Relaxed structures from a DFT study of these cases:
- (diisopropylamino)silane adsorbed on a full inhibitor layer of butanethiol (bound by BuSH → C4H9S* + ½ H2; 5.9 per nm²) on bare Mo(110)
- the reaction SiH3(NiPr2) → SiH2(NiPr2)* + H* (SiH3(NiPr2) = (diisopropylamino)silane) at a full inhibitor layer of butanethiol (bound by BuSH → C4H9S* + ½ H2; 5.9 per nm²) on bare Mo(110)
- the reaction SiH3(NiPr2) → SiH3* + NiPr2* (SiH3(NiPr2) = (diisopropylamino)silane) at a full inhibitor layer of butanethiol (bound by BuSH → C4H9S* + ½ H2; 5.9 per nm²) on bare Mo(110)
- the reaction [C4H9S]* + SiH3(NiPr2) → NiPr2* + [C4H9S]SiH3 (SiH3(NiPr2) = (diisopropylamino)silane) at a full inhibitor layer of butanethiol (bound by BuSH → C4H9S* + ½ H2; 5.9 per nm²) on bare Mo(110)
- (diisopropylamino)silane adsorbed on a full inhibitor layer of butanethiol (bound by BuSH → C4H9S* + ½ H2; 5.9 per nm²), less one molecule per cell, on bare Mo(110)
- the reaction SiH3(NiPr2) → SiH2(NiPr2)* + H* (SiH3(NiPr2) = (diisopropylamino)silane) at a full inhibitor layer of butanethiol (bound by BuSH → C4H9S* + ½ H2; 5.9 per nm²), less one molecule per cell, on bare Mo(110)
- the reaction SiH3(NiPr2) → SiH3* + NiPr2* (SiH3(NiPr2) = (diisopropylamino)silane) at a full inhibitor layer of butanethiol (bound by BuSH → C4H9S* + ½ H2; 5.9 per nm²), less one molecule per cell, on bare Mo(110)
- the reaction [C4H9S]* + SiH3(NiPr2) → NiPr2* + [C4H9S]SiH3 (SiH3(NiPr2) = (diisopropylamino)silane) at a full inhibitor layer of butanethiol (bound by BuSH → C4H9S* + ½ H2; 5.9 per nm²), less one molecule per cell, on bare Mo(110)

They can include metastable forms and reference structures, such as a clean host or a free molecule. Learned potentials proposed many of the starting structures, and made any amorphous part.

A slab (C42H98Mo88NS9Si), relaxed in r2SCAN+rVV10 with the first 44 atoms held:
239
Lattice="12.9631 0 0 -6.1003 11.8623 0 0 0 32.5" pbc="T T F"
Mo 6.482 0 6
Mo 9.15 0.539 6
Mo 11.819 1.078 6
Mo 1.525 1.618 6
Mo 4.194 2.157 6
Mo 6.863 2.696 6
Mo 9.532 3.235 6
Mo -0.762 3.774 6
Mo 1.906 4.314 6
Mo 4.575 4.853 6
Mo 7.244 5.392 6
Mo -3.05 5.931 6
Mo -0.381 6.47 6
Mo 2.288 7.01 6
Mo 4.957 7.549 6
Mo 7.625 8.088 6
Mo -2.669 8.627 6
Mo 0 9.166 6
Mo 2.669 9.706 6
Mo 5.338 10.245 6
Mo -4.957 10.784 6
Mo -2.288 11.323 6
Mo 0 0 8.223
Mo 2.669 0.539 8.223
Mo 5.338 1.078 8.223
Mo 8.007 1.618 8.223
Mo 10.676 2.157 8.223
Mo 0.381 2.696 8.223
Mo 3.05 3.235 8.223
Mo 5.719 3.774 8.223
Mo 8.388 4.314 8.223
Mo -1.906 4.853 8.223
Mo 0.763 5.392 8.223
Mo 3.431 5.931 8.223
Mo 6.1 6.47 8.223
Mo 8.769 7.01 8.223
Mo -1.525 7.549 8.223
Mo 1.144 8.088 8.223
Mo 3.813 8.627 8.223
Mo 6.482 9.166 8.223
Mo -3.813 9.706 8.223
Mo -1.144 10.245 8.223
Mo 1.525 10.784 8.223
Mo 4.194 11.323 8.223
Mo 11.796 1.098 10.422
Mo 1.54 1.605 10.442
Mo 6.839 2.72 10.438
Mo 1.885 4.342 10.442
Mo -3.058 5.952 10.441
Mo 7.611 8.097 10.444
Mo -2.659 8.618 10.45
Mo 2.654 9.713 10.427
Mo 5.348 10.226 10.443
Mo -2.305 11.338 10.421
Mo 0.394 11.843 10.435
Mo 9.149 0.539 10.451
Mo 4.183 2.159 10.461
Mo 9.541 3.236 10.476
Mo -0.776 3.776 10.469
Mo 4.565 4.85 10.453
Mo 7.24 5.384 10.462
Mo -0.402 6.475 10.459
Mo 2.289 6.997 10.458
Mo 4.97 7.542 10.466
Mo 0.014 9.163 10.461
Mo -4.947 10.785 10.453
Mo 6.859 11.855 12.55
Mo 5.337 1.04 12.574
Mo 7.981 1.592 12.553
Mo 0.38 2.667 12.575
Mo 3.069 3.203 12.59
Mo 8.38 4.332 12.647
Mo -1.876 4.816 12.631
Mo 6.107 6.468 12.596
Mo 8.809 6.976 12.613
Mo 1.163 8.078 12.588
Mo 3.834 8.599 12.579
Mo -3.779 9.687 12.562
Mo -1.123 10.235 12.567
Mo 4.216 11.282 12.56
Mo 5.756 3.764 12.696
Mo 0.825 5.38 12.666
Mo 3.428 5.919 12.681
Mo -1.513 7.529 12.701
Mo 6.511 9.176 12.724
Mo 1.544 10.79 12.742
Mo 2.643 0.503 12.771
Mo 10.626 2.093 12.761
S 9.178 0.611 14.38
S 3.991 1.922 14.396
S -1.039 3.394 14.404
S 0.194 9.52 14.436
S -4.875 10.967 14.397
S 5.184 8.013 14.474
S -2.828 6.679 14.628
S 7.159 3.804 14.717
S 2.182 5.249 14.696
H 7.367 6.097 15.532
H 2.322 7.517 15.586
H -2.65 8.89 15.622
H 5.166 10.039 15.73
H 0.12 11.431 15.833
H 1.057 0.891 15.925
H 4.011 3.587 16.047
C 7.075 5.149 15.991
C 2.087 6.543 16.021
C -2.895 7.907 16.031
H 8.93 2.236 16.066
C 5.072 8.999 16.055
C 0.062 10.369 16.089
C -5.047 11.676 16.112
C 9.013 1.151 16.152
C 3.925 2.505 16.16
C -1.176 3.851 16.196
H -1.23 4.94 16.158
H 6.029 5.219 16.304
H 1.046 6.557 16.362
H -3.938 7.916 16.357
H 4.05 8.841 16.41
H -0.953 10.158 16.436
H 6.916 11.389 16.446
H 8.043 0.771 16.479
H 2.913 2.285 16.508
H 10.821 3.474 16.535
H 11.096 1.01 16.642
H 5.973 2.077 16.613
H 0.919 3.61 16.583
H 7.099 8.782 16.707
H 2.102 10.141 16.707
H -2.99 11.462 16.667
H 9.02 4.75 16.777
H 4.066 6.217 16.765
H -0.929 7.515 16.785
C 10.13 0.735 17.083
C 4.992 1.969 17.091
C -0.034 3.399 17.083
C 7.987 4.763 17.144
C 3.035 6.146 17.138
C -1.964 7.473 17.148
C 6.09 8.616 17.104
C 1.097 9.958 17.11
C -3.978 11.265 17.099
H -0.079 2.318 17.247
H 4.038 11.509 17.204
H 4.841 0.903 17.284
H 6.014 7.546 17.316
H 1.028 8.881 17.295
H -4.031 10.187 17.279
H 2.875 5.089 17.382
H -2.162 6.424 17.394
H 7.754 3.737 17.457
H 8.129 6.707 18.056
H 2.034 1.237 18.21
H 5.13 3.816 18.175
H -0.01 5.214 18.223
H 3.032 8.028 18.184
H -1.954 9.361 18.185
H 5.976 10.483 18.161
H 0.954 11.8 18.204
H 9.95 2.499 18.301
C 1.962 0.164 18.415
C 9.958 1.412 18.445
C 4.966 2.756 18.403
C -0.093 4.139 18.421
C 7.887 5.682 18.355
C 2.887 6.967 18.41
C -2.104 8.303 18.418
C 5.899 9.416 18.39
C 0.906 10.727 18.415
H 6.849 5.703 18.708
H 0.949 -0.001 18.801
H 8.971 1.158 18.846
H 3.963 2.693 18.842
H 1.859 6.874 18.782
H -3.132 8.217 18.788
H 4.877 9.261 18.757
H -0.105 10.542 18.794
H -1.081 3.991 18.874
H 7.003 2.322 19.01
H 1.98 3.824 18.968
H 12.027 1.255 19.071
H 4.894 6.622 19.144
H 7.919 9.188 19.135
H 2.943 10.524 19.133
H -2.103 11.754 19.115
H 9.845 5.225 19.165
H -0.099 7.955 19.168
C 5.993 2.294 19.428
C 0.986 3.719 19.409
C 11.029 1.038 19.459
C 8.802 5.25 19.493
C 3.862 6.536 19.494
C -1.134 7.877 19.512
C 6.893 9.06 19.486
C 1.922 10.375 19.492
C -3.125 11.646 19.486
H 0.866 2.677 19.713
H 4.892 11.837 19.704
H 5.799 1.27 19.754
H 8.543 4.248 19.845
H 3.697 5.493 19.781
H -1.303 6.838 19.807
H 6.78 8.02 19.802
H 1.83 9.331 19.802
H -3.253 10.611 19.807
H 5.982 2.934 20.313
H 0.959 4.336 20.31
H 8.737 5.932 20.344
H 2.874 0.423 20.367
H 10.907 1.599 20.389
H 3.766 7.145 20.396
H -1.231 8.498 20.406
H 6.762 9.695 20.365
H 1.789 11.001 20.379
H 4.337 9.338 21.159
H 1.277 7.133 21.44
H 5.743 7.13 21.987
H 3.981 10.857 21.996
C 4.198 9.797 22.139
H 2.154 9.238 22.295
H 2.478 5.247 22.393
H 4.986 5.592 22.406
Si 1.964 6.616 22.652
H 5.142 9.726 22.686
C 5.448 6.491 22.821
C 3.062 9.115 22.898
N 3.272 7.666 23.016
H 6.346 6.191 23.365
H 0.927 6.492 23.722
C 4.471 7.219 23.743
H 4.971 8.12 24.109
H 2.588 10.849 24.115
C 2.808 9.787 24.248
H 3.644 5.433 24.663
H 1.964 9.321 24.759
H 3.683 9.712 24.898
C 4.122 6.37 24.963
H 5.02 6.111 25.527
H 3.438 6.905 25.625

A slab (C42H98Mo88NS9Si), relaxed in r2SCAN+rVV10 with the first 44 atoms held:
239
Lattice="12.9631 0 0 -6.1003 11.8623 0 0 0 32.5" pbc="T T F"
Mo 6.482 0 6
Mo 9.15 0.539 6
Mo 11.819 1.078 6
Mo 1.525 1.618 6
Mo 4.194 2.157 6
Mo 6.863 2.696 6
Mo 9.532 3.235 6
Mo -0.762 3.774 6
Mo 1.906 4.314 6
Mo 4.575 4.853 6
Mo 7.244 5.392 6
Mo -3.05 5.931 6
Mo -0.381 6.47 6
Mo 2.288 7.01 6
Mo 4.957 7.549 6
Mo 7.625 8.088 6
Mo -2.669 8.627 6
Mo 0 9.166 6
Mo 2.669 9.706 6
Mo 5.338 10.245 6
Mo -4.957 10.784 6
Mo -2.288 11.323 6
Mo 0 0 8.223
Mo 2.669 0.539 8.223
Mo 5.338 1.078 8.223
Mo 8.007 1.618 8.223
Mo 10.676 2.157 8.223
Mo 0.381 2.696 8.223
Mo 3.05 3.235 8.223
Mo 5.719 3.774 8.223
Mo 8.388 4.314 8.223
Mo -1.906 4.853 8.223
Mo 0.763 5.392 8.223
Mo 3.431 5.931 8.223
Mo 6.1 6.47 8.223
Mo 8.769 7.01 8.223
Mo -1.525 7.549 8.223
Mo 1.144 8.088 8.223
Mo 3.813 8.627 8.223
Mo 6.482 9.166 8.223
Mo -3.813 9.706 8.223
Mo -1.144 10.245 8.223
Mo 1.525 10.784 8.223
Mo 4.194 11.323 8.223
Mo 11.795 1.097 10.422
Mo 1.54 1.606 10.443
Mo 6.839 2.72 10.437
Mo 1.885 4.343 10.443
Mo -3.058 5.954 10.438
Mo 7.61 8.097 10.444
Mo 2.654 9.713 10.427
Mo 5.348 10.226 10.443
Mo -2.304 11.338 10.421
Mo 0.394 11.843 10.434
Mo 9.149 0.539 10.452
Mo 4.183 2.16 10.463
Mo 9.541 3.236 10.474
Mo -0.775 3.776 10.469
Mo 4.564 4.851 10.453
Mo 7.241 5.386 10.461
Mo -0.4 6.475 10.458
Mo 2.289 6.997 10.459
Mo 4.97 7.542 10.467
Mo -2.659 8.617 10.451
Mo 0.013 9.163 10.459
Mo -4.948 10.785 10.452
Mo 6.857 11.856 12.55
Mo 5.336 1.042 12.575
Mo 7.979 1.592 12.551
Mo 0.379 2.666 12.574
Mo 3.074 3.204 12.593
Mo 8.381 4.334 12.644
Mo -1.877 4.818 12.624
Mo 6.106 6.47 12.597
Mo 8.81 6.974 12.615
Mo 1.164 8.077 12.587
Mo 3.834 8.601 12.581
Mo -3.78 9.687 12.561
Mo -1.125 10.237 12.564
Mo 4.214 11.28 12.561
Mo 5.76 3.767 12.691
Mo 0.826 5.375 12.672
Mo 3.429 5.918 12.685
Mo -1.513 7.531 12.704
Mo 6.51 9.177 12.728
Mo 1.541 10.788 12.74
Mo 2.637 0.499 12.772
Mo 10.627 2.094 12.761
S 9.18 0.617 14.377
S 3.979 1.907 14.397
S -1.036 3.409 14.401
S 0.184 9.513 14.432
S -4.885 10.956 14.397
S 5.183 8.009 14.476
S -2.83 6.678 14.633
S 7.157 3.81 14.713
S 2.19 5.246 14.704
H 7.351 6.106 15.526
H 2.326 7.51 15.601
H -2.652 8.898 15.611
H 5.154 10.026 15.745
H 0.102 11.425 15.825
H 1.021 0.871 15.934
C 7.07 5.155 15.986
C 2.084 6.536 16.032
C -2.903 7.917 16.023
C 9.009 1.146 16.149
H 8.909 2.231 16.068
H 3.967 3.566 16.054
H -1.213 4.965 16.147
C 5.061 8.984 16.064
C 0.047 10.363 16.082
C -5.067 11.655 16.116
C 3.903 2.481 16.163
C -1.174 3.876 16.19
H 6.025 5.216 16.306
H -3.949 7.932 16.343
H 1.039 6.551 16.358
H 4.036 8.822 16.412
H -0.966 10.149 16.432
H 6.901 11.35 16.45
H 8.047 0.748 16.477
H 2.897 2.239 16.514
H 10.815 3.514 16.526
H 11.097 1.029 16.625
H 5.961 2.088 16.605
H 0.916 3.614 16.59
H 7.083 8.769 16.734
H 2.09 10.128 16.682
H -3.006 11.464 16.668
H 9.024 4.782 16.76
H 4.052 6.21 16.812
H -0.943 7.524 16.797
C 10.137 0.744 17.072
C 4.985 1.963 17.087
C -0.042 3.409 17.082
C 7.992 4.775 17.132
C -1.982 7.487 17.15
C 6.071 8.599 17.121
C 1.088 9.955 17.098
C -3.991 11.254 17.101
H -0.097 2.327 17.24
C 3.015 6.139 17.166
H 4.058 11.518 17.193
H 4.853 0.894 17.28
H 5.995 7.528 17.331
H 1.015 8.881 17.293
H -4.031 10.176 17.279
H 7.777 3.743 17.437
H 2.851 5.082 17.408
H -2.185 6.439 17.397
H 8.118 6.71 18.068
H 1.991 1.223 18.215
H 5.089 3.811 18.173
H -0.011 5.217 18.234
H 2.994 8.025 18.201
H -1.968 9.378 18.181
H 5.935 10.464 18.179
H 0.961 11.807 18.175
H 9.957 2.508 18.291
C 1.942 0.148 18.42
C 9.966 1.421 18.434
C 4.951 2.747 18.401
C -0.104 4.142 18.424
C 7.885 5.679 18.353
C 2.84 6.967 18.431
C -2.133 8.323 18.415
C 5.863 9.396 18.407
C 0.921 10.736 18.399
H 6.847 5.687 18.706
H 8.979 1.164 18.834
H 3.953 2.661 18.847
H 1.802 6.88 18.775
H -3.168 8.249 18.766
H 4.84 9.233 18.766
H -0.081 10.554 18.804
H -5.165 11.825 18.811
H -1.095 3.998 18.871
H 12.036 1.246 19.049
H 7.001 2.359 18.993
H 1.964 3.8 18.976
H 2.974 10.515 19.056
H -2.113 11.775 19.109
H 9.847 5.226 19.153
H 4.826 6.63 19.226
H -0.145 7.992 19.215
H 7.877 9.21 19.186
C 11.039 1.048 19.446
C 5.995 2.307 19.416
C 0.967 3.705 19.414
C 8.805 5.237 19.483
C 3.785 6.545 19.548
C -1.188 7.894 19.528
C 6.848 9.05 19.515
C 1.962 10.398 19.453
C -3.131 11.65 19.484
H 5.829 1.278 19.746
H 0.835 2.663 19.711
H 4.89 11.849 19.704
H 8.556 4.226 19.816
H 3.614 5.504 19.835
H -1.353 6.85 19.807
H 6.756 8.004 19.816
H 1.86 9.366 19.798
H -3.237 10.614 19.81
H 5.977 2.948 20.302
H 0.942 4.316 20.319
H 8.737 5.903 20.347
H 1.872 11.047 20.327
H 2.864 0.425 20.366
H 10.93 1.621 20.37
H 3.661 7.165 20.439
H -1.321 8.506 20.423
H 6.682 9.669 20.4
H 8.439 1.505 21.122
H -0.621 11.054 21.404
H 3.833 11.092 21.905
H 8.084 2.986 22.024
C 8.325 1.925 22.122
H 6.3 1.309 22.312
H 0.621 9.182 22.338
H 3.101 9.547 22.347
H 9.287 1.853 22.636
Si 0.085 10.54 22.607
C 3.559 10.455 22.747
C 7.226 1.196 22.89
N 1.377 11.612 22.966
H 4.47 10.169 23.279
H -0.946 10.396 23.68
C 2.59 11.18 23.679
H 9.188 0.225 24.032
H 6.733 2.885 24.161
C 6.987 1.828 24.262
H 1.785 9.396 24.623
H 6.17 1.325 24.783
H 7.88 1.765 24.889
C 2.265 10.335 24.91
H 3.175 10.083 25.459
H 1.591 10.87 25.581

A slab (C38H89Mo88NS8Si), relaxed in r2SCAN+rVV10 with the first 44 atoms held:
225
Lattice="12.9631 0 0 -6.1003 11.8623 0 0 0 32.5" pbc="T T F"
Mo 6.482 0 6
Mo 9.15 0.539 6
Mo 11.819 1.078 6
Mo 1.525 1.618 6
Mo 4.194 2.157 6
Mo 6.863 2.696 6
Mo 9.532 3.235 6
Mo -0.762 3.774 6
Mo 1.906 4.314 6
Mo 4.575 4.853 6
Mo 7.244 5.392 6
Mo -3.05 5.931 6
Mo -0.381 6.47 6
Mo 2.288 7.01 6
Mo 4.957 7.549 6
Mo 7.625 8.088 6
Mo -2.669 8.627 6
Mo 0 9.166 6
Mo 2.669 9.706 6
Mo 5.338 10.245 6
Mo -4.957 10.784 6
Mo -2.288 11.323 6
Mo 0 0 8.223
Mo 2.669 0.539 8.223
Mo 5.338 1.078 8.223
Mo 8.007 1.618 8.223
Mo 10.676 2.157 8.223
Mo 0.381 2.696 8.223
Mo 3.05 3.235 8.223
Mo 5.719 3.774 8.223
Mo 8.388 4.314 8.223
Mo -1.906 4.853 8.223
Mo 0.763 5.392 8.223
Mo 3.431 5.931 8.223
Mo 6.1 6.47 8.223
Mo 8.769 7.01 8.223
Mo -1.525 7.549 8.223
Mo 1.144 8.088 8.223
Mo 3.813 8.627 8.223
Mo 6.482 9.166 8.223
Mo -3.813 9.706 8.223
Mo -1.144 10.245 8.223
Mo 1.525 10.784 8.223
Mo 4.194 11.323 8.223
Mo 9.146 0.541 10.449
Mo 11.792 1.096 10.425
Mo 1.537 1.594 10.444
Mo 6.837 2.725 10.441
Mo 1.883 4.337 10.433
Mo 7.254 5.378 10.44
Mo -3.058 5.951 10.442
Mo 2.659 9.725 10.44
Mo 5.363 10.223 10.426
Mo -2.305 11.337 10.427
Mo 0.392 11.846 10.44
Mo 4.184 2.16 10.459
Mo 9.542 3.231 10.461
Mo -0.772 3.772 10.46
Mo 4.552 4.856 10.465
Mo -0.379 6.47 10.478
Mo 2.297 7.002 10.458
Mo 4.965 7.544 10.46
Mo 7.608 8.09 10.451
Mo -2.657 8.615 10.463
Mo 0.013 9.165 10.467
Mo -4.947 10.781 10.459
Mo 7.996 1.609 12.541
Mo 5.329 1.046 12.568
Mo 0.377 2.651 12.567
Mo 3.075 3.248 12.597
Mo 8.399 4.33 12.647
Mo -1.934 4.799 12.587
Mo 6.135 6.487 12.587
Mo 1.136 8.061 12.623
Mo 3.846 8.651 12.567
Mo -3.792 9.698 12.571
Mo -1.127 10.24 12.583
Mo 4.239 11.275 12.58
Mo 6.852 11.859 12.578
Mo 10.657 2.119 12.692
Mo 5.767 3.748 12.715
Mo 0.81 5.41 12.661
Mo 3.395 5.886 12.678
Mo 8.785 6.977 12.651
Mo -1.537 7.555 12.713
Mo 6.514 9.17 12.685
Mo 2.656 0.522 12.786
Mo 1.54 10.797 12.752
S 9.125 0.499 14.335
S -0.428 4.056 14.344
S 4.639 7.253 14.34
S 4.009 1.982 14.391
S 0.208 9.505 14.433
S -4.858 11.014 14.421
S 7.251 3.681 14.707
S -2.845 6.746 14.672
H 7.333 5.962 15.575
H -2.687 8.969 15.656
H 0.867 0.885 15.997
C 7.165 4.979 16.027
H 0.333 11.307 15.964
H 4.011 3.631 16.081
H 1.84 4.693 16.085
C -2.956 7.986 16.054
C 0.164 10.241 16.141
C 9.138 0.657 16.177
C 3.914 2.545 16.169
C -0.259 4.241 16.17
C 4.42 7.299 16.167
C -5.131 11.668 16.152
H 11.228 1.129 16.283
H 10.166 2.531 16.333
H 0.813 6.1 16.261
H 3.361 7.516 16.326
H 8.168 1.09 16.435
H 6.146 4.938 16.423
H -4.008 8.013 16.36
H 6.35 8.203 16.408
H 2.898 2.315 16.502
H -1.199 4.689 16.504
H 4.633 6.294 16.536
H 5.01 9.336 16.476
H -0.865 10.112 16.485
H 6.864 11.264 16.461
H 5.959 2.106 16.608
H -0.198 3.221 16.553
C 0.941 5.063 16.593
H 3.099 11.498 16.559
C 10.281 1.503 16.692
H 9.184 4.787 16.711
H 2.166 9.692 16.689
H -3.06 11.574 16.701
H -1.011 7.542 16.829
C 5.33 8.334 16.795
C 4.979 1.975 17.082
C 8.173 4.657 17.116
C 1.16 9.665 17.124
C -4.036 11.329 17.138
H 4.833 0.897 17.216
C -2.049 7.531 17.185
H 0.938 8.607 17.308
H -4.03 10.251 17.322
H 8.082 3.597 17.386
H -2.274 6.485 17.422
C 1.112 4.985 18.109
H 8.112 6.565 18.118
C 10.315 1.465 18.22
H 3.227 5.444 18.22
H -1.959 9.411 18.232
H 1.262 11.512 18.215
H 1.953 1.295 18.265
H 5.115 3.755 18.275
C 5.345 8.234 18.316
C 4.965 2.681 18.438
H 1.241 3.934 18.395
C 7.993 5.504 18.371
H 2.183 6.855 18.361
C 1.123 10.449 18.436
C 1.88 0.217 18.457
H 10.412 0.421 18.544
H -0.552 1.954 18.46
C -2.17 8.361 18.458
H 9.35 1.81 18.611
H -1.627 3.347 18.56
H 0.183 5.315 18.592
C 2.282 5.801 18.636
H 5.707 7.241 18.601
H 7.244 9.244 18.581
H 6.964 5.389 18.732
H 4.323 8.305 18.699
H 5.843 10.305 18.722
H 0.863 0.046 18.83
C 11.437 2.293 18.824
H -3.209 8.332 18.809
H 3.973 2.58 18.895
H 0.121 10.36 18.873
H 7.026 2.255 18.952
C 6.217 9.303 18.956
H 3.176 10.145 19.047
H 9.997 5.211 19.152
H -0.2 7.878 19.232
H -2.191 11.755 19.155
C 6.03 2.161 19.394
C 2.169 10.004 19.446
C 8.96 5.118 19.483
C -3.216 11.676 19.528
H 5.873 1.106 19.628
C -1.241 7.88 19.566
H 2.353 5.744 19.725
H 2.057 8.946 19.699
H 8.809 4.08 19.788
H -3.374 10.642 19.842
H 11.45 2.221 19.913
H -1.489 6.861 19.873
H 6.252 9.207 20.042
H 6.031 2.717 20.335
H 2.804 0.45 20.412
H 1.046 2.242 20.386
H 8.837 5.748 20.367
H 2.097 10.578 20.372
H -1.306 8.518 20.451
H 12.111 0.142 20.827
H 0.779 3.928 20.829
C 1.282 3.006 21.128
H 2.36 3.189 21.112
H -1.388 4.636 21.687
H -5.509 11.709 21.806
C 6.362 11.746 21.827
H 9.889 2.91 22.008
H 6.006 10.742 22.069
N -0.623 2.267 22.523
C 0.818 2.569 22.514
Si 11.145 3.498 22.54
H 10.856 0.868 22.81
H 1.339 1.64 22.763
C 11.951 0.89 22.857
H 0.719 4.566 23.363
C 1.195 3.603 23.573
H 2.275 3.77 23.586
H 10.825 4.069 23.885
C 12.354 0.489 24.278
H 0.477 0.476 24.393
H 5.887 11.351 24.515
H 0.88 3.279 24.566
H 11.943 1.189 25.007

A slab (C38H89Mo88NS8Si), relaxed in r2SCAN+rVV10 with the first 44 atoms held:
225
Lattice="12.9631 0 0 -6.1003 11.8623 0 0 0 32.5" pbc="T T F"
Mo 6.482 0 6
Mo 9.15 0.539 6
Mo 11.819 1.078 6
Mo 1.525 1.618 6
Mo 4.194 2.157 6
Mo 6.863 2.696 6
Mo 9.532 3.235 6
Mo -0.762 3.774 6
Mo 1.906 4.314 6
Mo 4.575 4.853 6
Mo 7.244 5.392 6
Mo -3.05 5.931 6
Mo -0.381 6.47 6
Mo 2.288 7.01 6
Mo 4.957 7.549 6
Mo 7.625 8.088 6
Mo -2.669 8.627 6
Mo 0 9.166 6
Mo 2.669 9.706 6
Mo 5.338 10.245 6
Mo -4.957 10.784 6
Mo -2.288 11.323 6
Mo 0 0 8.223
Mo 2.669 0.539 8.223
Mo 5.338 1.078 8.223
Mo 8.007 1.618 8.223
Mo 10.676 2.157 8.223
Mo 0.381 2.696 8.223
Mo 3.05 3.235 8.223
Mo 5.719 3.774 8.223
Mo 8.388 4.314 8.223
Mo -1.906 4.853 8.223
Mo 0.763 5.392 8.223
Mo 3.431 5.931 8.223
Mo 6.1 6.47 8.223
Mo 8.769 7.01 8.223
Mo -1.525 7.549 8.223
Mo 1.144 8.088 8.223
Mo 3.813 8.627 8.223
Mo 6.482 9.166 8.223
Mo -3.813 9.706 8.223
Mo -1.144 10.245 8.223
Mo 1.525 10.784 8.223
Mo 4.194 11.323 8.223
Mo 11.793 1.094 10.413
Mo -0.752 3.767 10.449
Mo 1.897 4.336 10.437
Mo 7.246 5.375 10.447
Mo 9.897 5.925 10.443
Mo 2.299 7.003 10.444
Mo -2.652 8.615 10.436
Mo 2.658 9.721 10.431
Mo 5.345 10.229 10.449
Mo 0.386 11.853 10.432
Mo 9.143 0.547 10.451
Mo 1.543 1.593 10.452
Mo 4.184 2.159 10.472
Mo 6.847 2.706 10.463
Mo 9.546 3.243 10.486
Mo 4.556 4.858 10.458
Mo -0.398 6.455 10.494
Mo 4.967 7.553 10.466
Mo 7.609 8.095 10.457
Mo 0 9.16 10.453
Mo -4.958 10.781 10.458
Mo -2.299 11.323 10.457
Mo 12.933 0.031 12.558
Mo 5.357 1.052 12.583
Mo 7.989 1.564 12.63
Mo 10.664 2.138 12.606
Mo 0.344 2.671 12.57
Mo 3.108 3.255 12.603
Mo 0.869 5.463 12.641
Mo 6.137 6.492 12.591
Mo 8.736 7 12.602
Mo -1.536 7.545 12.603
Mo 1.12 8.071 12.645
Mo 3.841 8.682 12.577
Mo -3.759 9.691 12.575
Mo -1.154 10.218 12.628
Mo 1.515 10.771 12.598
Mo 4.173 11.285 12.627
Mo 5.766 3.759 12.706
Mo 8.361 4.319 12.664
Mo 3.428 5.915 12.678
Mo 6.511 9.204 12.735
Mo 2.618 0.502 12.78
Mo -1.934 4.815 12.771
S -5 10.811 14.344
S 3.931 1.859 14.377
S -0.177 4.149 14.37
S 4.645 7.314 14.365
S 9.516 0.876 14.459
S -2.791 6.391 14.475
S 0.392 9.551 14.46
S 7.177 3.674 14.73
H 10.141 2.819 15.728
H 7.493 5.892 15.706
H 11.359 1.52 15.846
H -0.829 6.855 15.772
H -1.984 8.198 15.841
H 2.314 10.157 15.763
C 10.293 1.751 15.913
C -1.88 7.113 15.929
C 1.242 10.281 15.948
H 1.008 11.349 15.938
C 6.973 4.985 16.025
H 2.123 4.548 16.124
H 5.903 5.198 16.074
H 1.104 0.399 16.216
C 3.855 2.244 16.189
H 4.077 3.314 16.229
C 0.049 4.009 16.197
C 4.186 7.327 16.162
H 3.142 7.653 16.177
C -5.127 11.177 16.159
H 0.174 2.937 16.369
H 6.809 10.932 16.445
H 2.811 2.096 16.484
H 4.235 6.294 16.512
H -3.115 10.525 16.511
H 1.071 5.859 16.603
H 4.989 9.267 16.562
H 5.83 1.565 16.657
H -0.888 4.323 16.664
C 1.237 4.782 16.725
H 6.142 7.956 16.77
C 5.098 8.245 16.949
H -4.342 9.374 17.02
C -4.099 10.443 16.992
H 4.569 0.399 17.053
C 4.816 1.468 17.065
C 9.667 1.32 17.226
H 8.591 1.518 17.174
H -2.503 5.495 17.202
C -2.412 6.587 17.247
H 0.984 8.527 17.162
C 0.801 9.608 17.229
H 8.572 4.33 17.297
C 7.485 4.448 17.349
H 9.783 0.237 17.355
H -3.428 6.965 17.413
H -0.283 9.728 17.35
H 7.082 3.44 17.508
H -0.602 1.657 17.936
H 10.28 3.127 18.224
C 1.471 4.437 18.195
H -0.495 6.621 18.219
H 2.365 0.204 18.349
H 1.677 3.362 18.279
H 3.548 5.035 18.308
H 2.605 10.099 18.285
C 10.273 2.05 18.429
H 7.518 6.327 18.41
C -1.513 6.974 18.417
C 4.81 8.219 18.447
C 1.524 10.18 18.444
C -4.038 11.014 18.406
C 4.761 2.014 18.493
H 5.009 3.081 18.469
C 7.109 5.318 18.541
H -1.445 8.063 18.474
H 1.317 11.251 18.511
H 6.019 5.436 18.556
H 3.761 8.478 18.622
C 11.679 1.585 18.787
H 0.543 4.606 18.755
C 2.604 5.231 18.822
H 2.413 6.306 18.756
H 4.934 7.201 18.825
H -5.042 11.013 18.843
H 3.73 1.956 18.861
H 5.596 10.194 18.857
H -2.071 10.254 18.888
H 11.67 0.542 19.113
H 6.766 8.893 19.086
H 6.732 1.401 19.151
C 5.715 9.168 19.218
H 9.619 1.914 19.298
C -3.081 10.249 19.307
H -3.39 9.205 19.408
H 5.46 0.231 19.514
C 5.689 1.298 19.462
H -0.857 2.179 19.6
H -2.002 5.323 19.736
C -2.001 6.417 19.746
H 1.36 8.419 19.703
C 1.137 9.49 19.744
H 8.654 4.574 19.87
C 7.573 4.729 19.867
H 2.742 4.977 19.876
H 0.065 9.589 19.939
H 7.104 3.758 20.042
H -3.022 6.743 19.96
H 5.498 9.163 20.288
H -3.031 10.683 20.308
H 5.603 1.708 20.471
H 1.79 2.496 20.562
H -1.365 6.742 20.572
H 1.672 9.911 20.598
H 1.334 0.794 20.658
H 7.324 5.378 20.709
H 2.959 1.297 21.148
H 0.182 4.48 21.069
C 1.904 1.585 21.151
H 5.922 11.826 21.609
H 10.477 1.821 21.898
C 0.432 4.626 22.121
H 1.516 4.55 22.229
H 0.146 5.64 22.407
Si 11.646 1.109 22.475
C 1.393 1.796 22.574
N -0.015 2.223 22.572
H -1.366 3.754 22.846
H 1.972 2.607 23.024
C -0.29 3.603 22.995
H -5.005 11.551 23.021
C 1.623 0.554 23.433
H 2.685 0.302 23.466
H 11.202 0.53 23.78
H 1.273 0.715 24.454
C 0.007 3.831 24.478
H 1.071 3.703 24.691
H -0.268 4.845 24.778
H -0.551 3.126 25.096
